Relaxed structures: P-3m1 ZrS2(0001) on P63cm YInO3(11-20)

12 cells of ZrS2(0001) on 1 of YInO3(11-20), with [1-210] along [1-100]; the film is strained by −1.5% and −3.8% in the plane and +2.8% along its normal. The learned potential PET-MAD placed the film on the substrate, for up to three pairs of terminations. DFT then relaxed up to 6 Å on each side of the interface, with the rest of the substrate held and the rest of the film rigid, and the same atoms of each slab alone.

The interface (36 In, 108 O, 96 S, 36 Y and 48 Zr atoms), relaxed in r2SCAN+rVV10:
324
Lattice="10.8692 0 0 0 12.2627 0 0 0 56" pbc="T T F"
O 0.003 7.452 7.424
O 3.74 7.335 7.605
O 7.136 7.335 7.605
O 3.496 11.364 7.568
O 7.379 11.364 7.57
In 3.625 9.353 7.683
In 7.252 9.353 7.685
In 0.004 9.472 7.68
O 0.003 11.475 7.716
O 1.821 2.717 8.602
O 9.054 2.717 8.604
O 5.437 3.824 8.635
Y 1.85 0.365 8.683
Y 9.022 0.365 8.683
Y 5.437 6.116 8.652
Y 1.78 6.651 8.687
Y 9.096 6.65 8.687
O 1.811 9.063 8.73
O 9.068 9.062 8.731
O 5.437 9.694 8.736
Y 5.437 12.053 8.735
O 0.003 5.353 9.4
In 0.002 3.209 9.498
In 3.622 3.263 9.505
In 7.251 3.264 9.505
O 3.848 1.115 9.552
O 7.023 1.116 9.552
O 3.39 5.392 9.683
O 7.483 5.391 9.683
O 0.002 1.055 9.819
O 5.436 7.247 10.541
O 2.003 11.483 10.628
O 8.869 11.484 10.627
O 1.633 7.303 10.811
O 9.24 7.302 10.812
In 5.436 9.348 10.791
In 1.818 9.414 10.781
In 9.053 9.413 10.782
O 5.437 11.43 10.919
Y 3.629 0.442 11.744
Y 7.241 0.442 11.744
O 3.622 2.941 11.694
O 7.247 2.941 11.694
O 0 3.621 11.684
Y 0.001 6.011 11.739
Y 3.612 6.46 11.741
Y 7.259 6.46 11.741
Y 0.001 12.229 11.747
O 3.62 9.001 11.762
O 7.253 9 11.762
O 0.001 9.809 11.759
O 5.435 5.332 12.599
O 1.661 1.151 12.695
O 9.208 1.151 12.695
In 1.812 3.252 12.783
In 5.435 3.252 12.782
In 9.057 3.252 12.783
O 1.97 5.332 12.874
O 8.899 5.332 12.874
O 5.435 1.151 12.956
O 0 7.282 13.654
O 3.464 11.463 13.736
O 7.405 11.463 13.736
In 0 9.383 13.828
In 3.623 9.383 13.828
In 7.246 9.383 13.828
O 3.774 7.282 13.915
O 7.096 7.282 13.915
O 0 11.463 14.012
Y 1.812 0.374 14.874
Y 9.058 0.374 14.874
O 1.812 2.905 14.874
O 9.058 2.905 14.874
O 5.435 3.648 14.874
Y 5.435 6.07 14.874
Y 1.812 6.505 14.874
Y 9.058 6.505 14.874
O 1.812 9.037 14.874
O 9.058 9.037 14.874
O 5.435 9.779 14.874
Y 5.435 12.201 14.874
O 0 5.332 15.737
O 3.774 1.151 15.833
O 7.096 1.151 15.833
In 0 3.252 15.92
In 3.623 3.252 15.92
In 7.246 3.252 15.92
O 3.464 5.332 16.012
O 7.405 5.332 16.012
O 0 1.151 16.094
O 5.435 7.282 16.792
O 1.97 11.463 16.874
O 8.899 11.463 16.874
In 1.812 9.383 16.966
In 5.435 9.383 16.966
In 9.057 9.383 16.966
O 1.661 7.282 17.053
O 9.208 7.282 17.053
O 5.435 11.463 17.149
Y 3.623 0.374 18.012
Y 7.246 0.374 18.012
O 3.623 2.905 18.012
O 7.246 2.905 18.012
O 0 3.648 18.012
Y 0 6.07 18.012
Y 3.623 6.505 18.012
Y 7.246 6.505 18.012
O 3.623 9.037 18.012
O 7.246 9.037 18.012
O 0 9.779 18.012
Y 0 12.201 18.012
O 5.435 5.332 18.874
O 1.661 1.151 18.971
O 9.208 1.151 18.971
In 1.812 3.252 19.058
In 5.435 3.252 19.058
In 9.057 3.252 19.058
O 1.97 5.332 19.149
O 8.899 5.332 19.149
O 5.435 1.151 19.232
O 0 7.282 19.93
O 3.464 11.463 20.012
O 7.405 11.463 20.012
In 0 9.383 20.104
In 3.623 9.383 20.103
In 7.246 9.383 20.103
O 3.763 7.291 20.164
O 7.105 7.291 20.164
O 0 11.462 20.263
Y 1.82 0.324 21.134
Y 9.048 0.324 21.134
O 1.815 2.869 21.129
O 9.052 2.869 21.129
O 5.433 3.686 21.13
Y 5.434 6.107 21.123
Y 1.807 6.571 21.133
Y 9.061 6.571 21.132
Y 5.434 12.145 21.137
O 1.812 9.071 21.189
O 9.057 9.071 21.189
O 5.434 9.755 21.195
O -0.001 5.296 21.97
O 3.8 1.175 22.071
O 7.068 1.175 22.071
In 10.868 3.211 22.11
In 3.616 3.288 22.114
In 7.251 3.289 22.114
O 3.44 5.364 22.241
O 7.427 5.364 22.24
O -0.001 1.106 22.329
O 5.433 7.228 23.024
O 2.047 11.496 23.162
O 8.819 11.496 23.162
O 1.585 7.266 23.308
O 9.281 7.266 23.307
In 5.433 9.349 23.392
In 1.812 9.39 23.384
In 9.054 9.39 23.384
O 5.433 11.471 23.452
Y 10.867 5.941 24.139
Y 3.653 0.494 24.176
Y 7.212 0.495 24.176
O 3.624 2.94 24.175
O 7.24 2.941 24.175
O 10.866 3.559 24.176
Y 3.59 6.502 24.191
Y 7.276 6.502 24.191
Y 10.867 12.236 24.219
O 3.616 8.853 24.323
O 7.25 8.853 24.323
O 10.868 9.951 24.29
O 5.433 5.36 25.078
O 1.692 1.172 25.195
O 9.171 1.173 25.195
In 1.811 3.22 25.206
In 9.052 3.221 25.206
In 5.432 3.336 25.197
O 1.949 5.264 25.232
O 8.916 5.265 25.232
O 5.432 1.268 25.369
S 1.772 9.551 27.681
S 5.394 9.55 27.684
S 9.016 9.55 27.68
S 3.586 0.4 27.815
S 7.202 0.4 27.816
S 10.829 0.4 27.818
S 3.587 6.4 27.785
S 7.201 6.4 27.784
S 10.829 6.399 27.774
S 1.768 3.344 27.926
S 9.018 3.343 27.926
S 5.393 3.356 27.928
Zr 3.584 8.519 29.159
Zr 7.205 8.519 29.158
Zr 10.829 8.52 29.152
Zr 1.771 11.561 29.222
Zr 5.395 11.561 29.227
Zr 9.018 11.561 29.222
Zr 1.771 5.477 29.322
Zr 5.394 5.481 29.335
Zr 9.016 5.477 29.321
Zr 3.582 2.345 29.436
Zr 7.205 2.344 29.437
Zr 10.828 2.338 29.444
S 1.769 7.568 30.7
S 5.395 7.575 30.711
S 9.02 7.567 30.699
S 3.582 10.538 30.701
S 7.207 10.537 30.701
S 10.829 10.534 30.698
S 5.394 1.298 30.847
S 3.578 4.469 30.819
S 7.21 4.469 30.818
S 10.829 4.469 30.813
S 1.774 1.294 30.85
S 9.015 1.294 30.85
S 3.581 0.366 33.736
S 7.204 0.366 33.736
S 10.827 0.366 33.736
S 1.769 3.431 33.736
S 5.392 3.431 33.736
S 9.015 3.431 33.736
S 3.581 6.497 33.736
S 7.204 6.497 33.736
S 10.827 6.497 33.736
S 1.769 9.563 33.736
S 5.392 9.563 33.736
S 9.015 9.563 33.736
Zr 3.583 2.422 35.223
Zr 7.206 2.422 35.223
Zr 10.829 2.422 35.223
Zr 1.771 5.487 35.223
Zr 5.394 5.487 35.223
Zr 9.017 5.487 35.223
Zr 3.583 8.553 35.223
Zr 7.206 8.553 35.223
Zr 10.829 8.553 35.223
Zr 1.771 11.619 35.223
Zr 5.394 11.619 35.223
Zr 9.017 11.619 35.223
S 1.768 1.409 36.71
S 5.391 1.409 36.71
S 9.014 1.409 36.71
S 3.58 4.474 36.71
S 7.203 4.474 36.71
S 10.826 4.474 36.71
S 1.768 7.54 36.71
S 5.391 7.54 36.71
S 9.014 7.54 36.71
S 3.58 10.606 36.71
S 7.203 10.606 36.71
S 10.826 10.606 36.71
S 3.581 0.366 39.753
S 7.204 0.366 39.753
S 10.827 0.366 39.753
S 1.769 3.431 39.753
S 5.392 3.431 39.753
S 9.015 3.431 39.753
S 3.581 6.497 39.753
S 7.204 6.497 39.753
S 10.827 6.497 39.753
S 1.769 9.563 39.753
S 5.392 9.563 39.753
S 9.015 9.563 39.753
Zr 3.583 2.422 41.241
Zr 7.206 2.422 41.241
Zr 10.829 2.422 41.241
Zr 1.771 5.487 41.241
Zr 5.394 5.487 41.241
Zr 9.017 5.487 41.241
Zr 3.583 8.553 41.241
Zr 7.206 8.553 41.241
Zr 10.829 8.553 41.241
Zr 1.771 11.619 41.241
Zr 5.394 11.619 41.241
Zr 9.017 11.619 41.241
S 1.768 1.409 42.728
S 5.391 1.409 42.728
S 9.014 1.409 42.728
S 3.58 4.474 42.728
S 7.203 4.474 42.728
S 10.826 4.474 42.728
S 1.768 7.54 42.728
S 5.391 7.54 42.728
S 9.014 7.54 42.728
S 3.58 10.606 42.728
S 7.203 10.606 42.728
S 10.826 10.606 42.728
S 3.579 0.405 45.675
S 7.202 0.405 45.675
S 10.825 0.405 45.675
S 1.768 3.471 45.675
S 5.391 3.471 45.675
S 9.014 3.471 45.675
S 3.579 6.536 45.675
S 7.202 6.536 45.675
S 10.825 6.536 45.675
S 1.768 9.602 45.675
S 5.391 9.602 45.675
S 9.014 9.602 45.675
Zr 3.579 2.456 47.156
Zr 7.202 2.456 47.156
Zr 10.825 2.456 47.156
Zr 1.767 5.522 47.156
Zr 5.39 5.522 47.156
Zr 9.013 5.522 47.156
Zr 3.579 8.588 47.156
Zr 7.202 8.588 47.156
Zr 10.825 8.588 47.156
Zr 1.767 11.653 47.156
Zr 5.39 11.653 47.156
Zr 9.013 11.653 47.156
S 1.769 1.453 48.642
S 5.392 1.453 48.642
S 9.015 1.453 48.642
S 3.58 4.519 48.642
S 7.203 4.519 48.642
S 10.826 4.519 48.642
S 1.769 7.584 48.642
S 5.392 7.584 48.642
S 9.015 7.584 48.642
S 3.58 10.65 48.642
S 7.203 10.65 48.642
S 10.826 10.65 48.642

The strained slab of P-3m1 ZrS2(0001) alone (96 S and 48 Zr atoms), relaxed in r2SCAN+rVV10:
144
Lattice="10.8692 0 0 0 12.2627 0 0 0 34.56" pbc="T T F"
S 3.569 0.322 6.866
S 7.192 0.322 6.866
S 10.815 0.322 6.866
S 1.758 3.388 6.866
S 5.381 3.387 6.867
S 9.003 3.388 6.866
S 3.569 6.453 6.867
S 7.192 6.453 6.867
S 10.815 6.453 6.867
S 1.758 9.519 6.866
S 5.381 9.519 6.866
S 9.004 9.519 6.867
Zr 10.815 2.377 8.35
Zr 5.38 11.575 8.349
Zr 3.569 2.378 8.351
Zr 7.192 2.377 8.351
Zr 1.757 5.443 8.351
Zr 5.38 5.443 8.35
Zr 9.004 5.443 8.351
Zr 3.569 8.509 8.351
Zr 7.192 8.509 8.351
Zr 10.815 8.509 8.35
Zr 1.757 11.575 8.351
Zr 9.003 11.575 8.351
S 1.757 1.369 9.835
S 5.381 1.368 9.835
S 9.004 1.368 9.835
S 3.569 4.434 9.836
S 7.192 4.434 9.836
S 10.815 4.434 9.836
S 1.758 7.5 9.835
S 5.38 7.5 9.836
S 9.004 7.5 9.836
S 3.569 10.566 9.835
S 7.192 10.566 9.835
S 10.815 10.565 9.835
S 3.571 0.38 12.773
S 7.194 0.38 12.773
S 10.817 0.38 12.773
S 1.759 3.446 12.773
S 5.382 3.446 12.773
S 9.005 3.446 12.773
S 3.571 6.511 12.773
S 7.194 6.511 12.773
S 10.817 6.511 12.773
S 1.759 9.577 12.773
S 5.382 9.577 12.773
S 9.005 9.577 12.773
Zr 3.573 2.436 14.26
Zr 7.196 2.436 14.26
Zr 10.819 2.436 14.26
Zr 1.761 5.502 14.26
Zr 5.384 5.502 14.26
Zr 9.008 5.502 14.26
Zr 3.573 8.568 14.26
Zr 7.196 8.568 14.26
Zr 10.819 8.568 14.26
Zr 1.761 11.633 14.26
Zr 5.384 11.633 14.26
Zr 9.008 11.633 14.26
S 1.759 1.423 15.747
S 5.382 1.423 15.747
S 9.005 1.423 15.747
S 3.57 4.489 15.747
S 7.193 4.489 15.747
S 10.816 4.489 15.747
S 1.759 7.555 15.747
S 5.382 7.555 15.747
S 9.005 7.555 15.747
S 3.57 10.62 15.747
S 7.193 10.62 15.747
S 10.816 10.62 15.747
S 3.571 0.38 18.79
S 7.194 0.38 18.79
S 10.817 0.38 18.79
S 1.759 3.446 18.79
S 5.382 3.446 18.79
S 9.005 3.446 18.79
S 3.571 6.511 18.79
S 7.194 6.511 18.79
S 10.817 6.511 18.79
S 1.759 9.577 18.79
S 5.382 9.577 18.79
S 9.005 9.577 18.79
Zr 3.573 2.436 20.278
Zr 7.196 2.436 20.278
Zr 10.819 2.436 20.278
Zr 1.761 5.502 20.278
Zr 5.384 5.502 20.278
Zr 9.008 5.502 20.278
Zr 3.573 8.568 20.278
Zr 7.196 8.568 20.278
Zr 10.819 8.568 20.278
Zr 1.761 11.633 20.278
Zr 5.384 11.633 20.278
Zr 9.008 11.633 20.278
S 1.759 1.423 21.765
S 5.382 1.423 21.765
S 9.005 1.423 21.765
S 3.57 4.489 21.765
S 7.193 4.489 21.765
S 10.816 4.489 21.765
S 1.759 7.555 21.765
S 5.382 7.555 21.765
S 9.005 7.555 21.765
S 3.57 10.62 21.765
S 7.193 10.62 21.765
S 10.816 10.62 21.765
S 3.569 0.419 24.712
S 7.193 0.419 24.712
S 10.816 0.419 24.712
S 1.758 3.485 24.712
S 5.381 3.485 24.712
S 9.004 3.485 24.712
S 3.569 6.551 24.712
S 7.193 6.551 24.712
S 10.816 6.551 24.712
S 1.758 9.616 24.712
S 5.381 9.616 24.712
S 9.004 9.616 24.712
Zr 3.569 2.471 26.193
Zr 7.192 2.471 26.193
Zr 10.815 2.471 26.193
Zr 1.758 5.536 26.193
Zr 5.381 5.536 26.193
Zr 9.004 5.536 26.193
Zr 3.569 8.602 26.193
Zr 7.192 8.602 26.193
Zr 10.815 8.602 26.193
Zr 1.758 11.668 26.193
Zr 5.381 11.668 26.193
Zr 9.004 11.668 26.193
S 1.759 1.467 27.679
S 5.382 1.467 27.679
S 9.005 1.467 27.679
S 3.57 4.533 27.679
S 7.193 4.533 27.679
S 10.816 4.533 27.679
S 1.759 7.599 27.679
S 5.382 7.599 27.679
S 9.005 7.599 27.679
S 3.57 10.664 27.679
S 7.193 10.664 27.679
S 10.816 10.664 27.679
